Relaxed structures: Ima2 Ca2Al2O5(110) on I4/mmm SrO2(001)

2 cells of Ca2Al2O5(110) on 6 of SrO2(001), with [1-1-1] along [120]; the film is strained by −2.4% and −4.2% in the plane and +2.1% along its normal. The learned potential PET-MAD placed the film on the substrate, for up to three pairs of terminations. DFT then relaxed up to 6 Å on each side of the interface, with the rest of the substrate held and the rest of the film rigid, and the same atoms of each slab alone.

The interface (32 Al, 32 Ca, 152 O and 36 Sr atoms), relaxed in r2SCAN+rVV10:
252
Lattice="3.5317 7.0633 0 -7.0633 7.0633 0 0 0 53.76" pbc="T T F"
O -0.004 3.525 6.62
O -3.536 7.056 6.62
O -0.004 7.056 6.62
O 3.528 7.056 6.62
O -3.536 10.588 6.62
O -0.004 10.588 6.62
Sr -1.77 5.291 7.418
Sr 1.762 5.291 7.418
Sr -5.301 8.822 7.418
Sr -1.77 8.822 7.418
Sr 1.762 8.822 7.418
Sr -1.77 12.354 7.418
O -0.003 3.525 8.128
O -3.535 7.057 8.128
O -0.003 7.057 8.128
O 3.528 7.057 8.128
O -3.535 10.588 8.128
O -0.003 10.588 8.128
O -1.775 5.303 9.972
O 1.756 5.303 9.972
O -5.307 8.835 9.972
O -1.775 8.835 9.972
O 1.756 8.835 9.972
O -1.775 12.366 9.972
Sr -0.005 3.532 10.723
Sr -3.536 7.064 10.723
Sr -0.005 7.064 10.723
Sr 3.527 7.064 10.723
Sr -3.536 10.595 10.723
Sr -0.005 10.595 10.723
O -1.766 1.766 11.463
O -5.297 5.297 11.463
O -1.766 5.298 11.463
O 1.766 5.298 11.463
O -5.298 8.829 11.463
O -1.766 8.829 11.463
O 0 0 13.285
O -3.532 3.532 13.285
O 0 3.532 13.285
O -3.532 7.063 13.285
O 0 7.063 13.285
O -3.532 10.595 13.285
Sr -1.766 1.766 14.034
Sr -5.297 5.297 14.034
Sr -1.766 5.298 14.034
Sr 1.766 5.298 14.034
Sr -5.298 8.829 14.034
Sr -1.766 8.829 14.034
O 0 0 14.783
O -3.532 3.532 14.783
O 0 3.532 14.783
O -3.532 7.063 14.783
O 0 7.063 14.783
O -3.532 10.595 14.783
O -1.766 1.766 16.606
O -5.297 5.297 16.606
O -1.766 5.298 16.606
O 1.766 5.298 16.606
O -5.298 8.829 16.606
O -1.766 8.829 16.606
Sr 0 0 17.355
Sr -3.532 3.532 17.355
Sr 0 3.532 17.355
Sr -3.532 7.063 17.355
Sr 0 7.063 17.355
Sr -3.532 10.595 17.355
O -1.766 1.766 18.104
O -5.297 5.297 18.104
O -1.766 5.298 18.104
O 1.766 5.298 18.104
O -5.298 8.829 18.104
O -1.766 8.829 18.104
O 0 0 19.926
O -3.532 3.532 19.926
O 0 3.532 19.926
O -3.532 7.063 19.926
O 0 7.063 19.926
O -3.532 10.595 19.926
Sr -1.758 1.762 20.665
Sr -1.788 5.301 20.666
Sr 1.783 5.293 20.671
Sr -5.298 8.823 20.742
Sr -1.758 8.848 20.681
Sr -1.769 12.355 20.704
O -3.502 3.524 21.42
O -0.052 3.575 21.396
O -3.518 7.032 21.405
O 3.5 7.043 21.415
O 0.019 7.066 21.41
O -3.508 10.614 21.417
O 1.808 5.322 23.245
O -5.428 8.828 23.206
O -1.773 8.828 23.199
O -1.801 5.308 23.303
O 1.723 8.832 23.428
O -1.768 12.276 23.378
Sr 0.035 3.551 23.79
Sr -0.036 7.018 23.895
Sr -3.581 7.169 23.858
Sr -3.627 10.474 24.039
Sr -3.509 14.093 24.134
Sr -0.022 10.559 24.19
O 1.701 5.255 24.74
O -1.715 8.757 24.688
O -1.799 5.318 24.806
O -1.543 1.843 24.891
O -5.226 5.363 24.853
O -4.737 8.723 25.582
O -6.852 7.069 26.808
O -0.029 10.431 26.756
Ca -4.287 5.576 26.944
Al -5.621 8.316 27.007
Ca -1.454 2.647 27.053
O 0.842 2.556 28.01
O -0.847 4.447 28.118
O 1.809 5.059 28.154
O -2.584 6.054 28.169
Al 2.732 6.515 28.153
O -4.475 7.736 28.185
O -1.924 8.611 28.238
Al -0.887 9.973 28.184
Ca -0.436 6.65 28.262
Ca -3.861 10.161 28.445
O 1.577 7.857 28.451
O -1.935 11.4 28.512
Al 0.582 4.043 29.16
Al -3.011 7.463 29.271
O 0.136 9.877 29.636
O -3.404 13.476 29.678
Ca -2.231 4.732 29.999
Al 1.437 8.719 30.009
Al -2.09 12.315 30.024
Ca -5.821 8.324 30.054
O -0.693 2.627 30.294
O 0.11 5.312 30.443
O -4.199 6.162 30.364
O -5.206 10.595 30.43
O -1.662 7.078 30.494
O -3.472 8.818 30.463
O -2.683 11.298 31.327
Ca 2.248 5.725 31.359
O 0.878 7.76 31.353
Ca -1.285 9.255 31.352
Al -0.537 6.431 31.776
Al -4.082 9.963 31.782
Ca 0.121 3.618 32.175
O -1.889 4.955 32.241
Ca -3.387 7.152 32.214
O -5.433 8.515 32.249
O 0.544 5.772 33.144
O -1.23 7.523 33.12
O -2.988 9.303 33.144
O -4.762 11.054 33.12
O 3.136 6.486 33.368
O -0.396 10.018 33.368
Al -2.952 4.377 33.467
Al -6.483 7.908 33.467
Ca 1.036 8.062 33.683
Ca -2.496 11.594 33.683
O -0.568 2.155 33.773
O -4.1 5.687 33.773
Al 1.864 5.312 34.368
Al -1.667 8.844 34.368
O -2.039 4.213 34.963
O -5.571 7.745 34.963
Ca -0.877 6.139 35.054
Ca -4.409 9.67 35.054
Al -0.728 3.065 35.27
Al -4.26 6.597 35.27
O 0.697 4.036 35.367
O -2.835 7.568 35.367
O 1.404 6.632 35.591
O -0.345 8.407 35.613
O -2.127 10.164 35.591
O -3.876 11.939 35.613
O -1.322 2.025 36.526
O -4.854 5.556 36.526
Ca 0.013 10.568 36.543
Ca -3.518 14.1 36.543
Al 0.751 7.731 36.945
Al -2.78 11.263 36.945
Ca 1.453 4.936 37.346
Ca -2.078 8.467 37.346
O -0.604 6.273 37.364
O -4.135 9.805 37.364
O 1.85 7.078 38.298
O 0.076 8.829 38.274
O -1.682 10.609 38.298
O -3.455 12.36 38.274
O -2.621 4.261 38.522
O -6.153 7.792 38.522
Al -1.645 5.683 38.621
Al -5.177 9.214 38.621
Ca -1.19 2.305 38.837
Ca -4.722 5.836 38.837
O 0.738 3.461 38.927
O -2.794 6.993 38.927
Al 3.17 6.619 39.522
Al -0.361 10.15 39.522
O -0.733 5.519 40.117
O -4.265 9.051 40.117
Ca 0.429 7.445 40.208
Ca -3.103 10.976 40.208
Al 0.578 4.371 40.424
Al -2.954 7.903 40.424
O 2.003 5.342 40.521
O -1.529 8.874 40.521
O -0.821 0.875 40.745
O -4.353 4.406 40.745
O -2.57 2.65 40.767
O -6.102 6.181 40.767
O -0.018 3.28 41.603
Ca -2.229 4.826 41.674
O -3.548 6.865 41.659
Ca -5.717 8.324 41.698
Al -1.469 1.967 42.096
Al -5.014 5.495 42.115
Ca 2.784 6.245 42.529
Ca -0.766 9.778 42.528
O -2.836 11.152 42.538
O 0.759 7.63 42.581
O -2.065 3.109 43.429
O -3.876 4.841 43.389
O -5.675 6.615 43.409
O -0.332 1.367 43.473
O -1.147 5.587 43.526
O -4.803 9.226 43.582
Ca 0.212 3.662 43.733
Al -0.261 7.022 43.86
Ca -3.367 7.232 43.917
Al -3.799 10.599 43.883
O -1.397 8.337 44.233
O 2.072 4.828 44.258
Al -2.548 4.448 44.627
Al -6.078 7.927 44.684
Ca -1.711 1.78 45.363
O 0.579 6.871 45.446
O -2.863 10.451 45.379
Ca -5.12 5.4 45.546
O -2.934 5.836 45.633
Al 2.007 5.825 45.72
O 3.363 6.843 45.72
O -4.686 7.565 45.717
Al -1.455 9.378 45.684
O -0.012 10.297 45.656
O 0.66 2.281 45.907
O -1.075 4.192 45.904
Al 0.367 3.754 46.6
Ca -1.343 6.443 46.802
Ca -4.093 9.16 46.894
O 1.606 4.774 47.123
O -1.952 8.527 47.108

The strained slab of Ima2 Ca2Al2O5(110) alone (32 Al, 32 Ca and 80 O atoms), relaxed in r2SCAN+rVV10:
144
Lattice="3.5317 7.0633 0 -7.0633 7.0633 0 0 0 33.6" pbc="T T F"
O -0.037 10.437 6.616
O -3.399 13.935 6.608
Ca -4.184 5.53 6.837
Ca -1.497 2.755 7.003
Al -5.915 8.081 7.193
O 0.757 2.509 7.8
O -4.439 7.774 7.867
O 1.783 4.954 8.011
Al 2.635 6.422 8.015
Al -0.898 9.965 8.04
O -0.848 4.414 8.056
O -2.639 6.081 8.068
O -1.955 8.63 8.082
Ca -0.497 6.592 8.225
O 1.566 7.826 8.282
Ca -3.878 10.15 8.368
O -1.932 11.407 8.364
Al 0.529 3.999 9.065
Al -3.022 7.464 9.113
O 0.149 9.857 9.474
O -3.419 13.493 9.479
Ca -2.25 4.75 9.828
Al 1.443 8.696 9.859
Al -2.111 12.322 9.867
Ca -5.796 8.297 10.025
O -0.665 2.576 10.148
O -4.276 6.246 10.203
O 0.113 5.301 10.33
O -3.496 8.816 10.296
O -5.228 10.557 10.286
O -1.678 7.084 10.358
Ca 2.224 5.709 11.231
O 0.878 7.751 11.202
Ca -1.289 9.238 11.213
O -2.706 11.304 11.162
Al -0.552 6.422 11.638
Al -4.085 9.96 11.651
Ca 0.109 3.632 12.052
O -1.912 4.951 12.087
Ca -3.372 7.151 12.079
O -5.418 8.517 12.141
O 0.536 5.769 13.002
O -1.238 7.52 12.978
O -2.996 9.301 13.002
O -4.769 11.052 12.978
O 3.128 6.484 13.226
O -0.404 10.015 13.226
Al -2.96 4.374 13.325
Al -6.491 7.905 13.325
Ca 1.028 8.059 13.541
Ca -2.504 11.591 13.541
O -0.576 2.152 13.631
O -4.108 5.684 13.631
Al 1.856 5.31 14.226
Al -1.675 8.841 14.226
O -2.047 4.211 14.821
O -5.579 7.742 14.821
Ca -0.885 6.136 14.912
Ca -4.417 9.668 14.912
Al -0.736 3.063 15.128
Al -4.268 6.594 15.128
O 0.689 4.033 15.225
O -2.843 7.565 15.225
O 1.396 6.629 15.449
O -2.135 10.161 15.449
O -0.353 8.404 15.472
O -3.884 11.936 15.472
O -1.33 2.022 16.385
O -4.862 5.554 16.385
Ca 0.005 10.565 16.402
Ca -3.526 14.097 16.402
Al 0.743 7.729 16.804
Al -2.788 11.261 16.804
Ca 1.445 4.933 17.205
O -0.612 6.27 17.222
Ca -2.086 8.464 17.205
O -4.143 9.802 17.222
O 0.068 8.826 18.132
O -3.463 12.358 18.132
O 1.842 7.075 18.156
O -1.69 10.607 18.156
O -2.629 4.258 18.38
O -6.161 7.79 18.38
Al -1.653 5.68 18.479
Al -5.185 9.212 18.479
Ca -1.198 2.302 18.695
Ca -4.73 5.834 18.695
O 0.73 3.458 18.785
O -2.801 6.99 18.785
Al 3.162 6.616 19.38
Al -0.369 10.148 19.38
O -0.741 5.517 19.975
O -4.273 9.048 19.975
Ca 0.421 7.442 20.066
Ca -3.111 10.974 20.066
Al 0.57 4.369 20.282
Al -2.962 7.9 20.282
O 1.995 5.34 20.38
O -1.537 8.871 20.38
O -0.829 0.872 20.603
O -2.578 2.647 20.626
O -4.361 4.404 20.603
O -6.11 6.179 20.626
O -0.026 3.278 21.462
Ca -2.237 4.824 21.532
O -3.556 6.862 21.518
Ca -5.725 8.322 21.556
Al -1.477 1.964 21.954
Al -5.022 5.492 21.974
Ca 2.776 6.242 22.387
O 0.751 7.627 22.44
Ca -0.774 9.776 22.387
O -2.844 11.15 22.396
O -3.884 4.839 23.247
O -0.34 1.365 23.331
O -2.073 3.106 23.288
O -5.683 6.613 23.267
O -1.155 5.584 23.384
O -4.811 9.223 23.44
Ca 0.204 3.66 23.591
Al -0.269 7.019 23.719
Al -3.807 10.597 23.741
Ca -3.375 7.229 23.776
O 2.064 4.825 24.117
O -1.405 8.334 24.091
Al -2.556 4.446 24.485
Al -6.086 7.925 24.543
Ca -1.719 1.777 25.221
O -2.871 10.449 25.237
O 0.572 6.868 25.304
Ca -5.128 5.397 25.404
O -2.942 5.833 25.491
Al -1.463 9.375 25.543
O -0.02 10.294 25.514
Al 1.999 5.822 25.579
O 3.355 6.84 25.578
O -4.694 7.562 25.576
O 0.652 2.278 25.765
O -1.083 4.189 25.763
Al 0.359 3.751 26.458
Ca -1.351 6.44 26.66
Ca -4.101 9.157 26.753
O 1.598 4.771 26.981
O -1.96 8.524 26.966
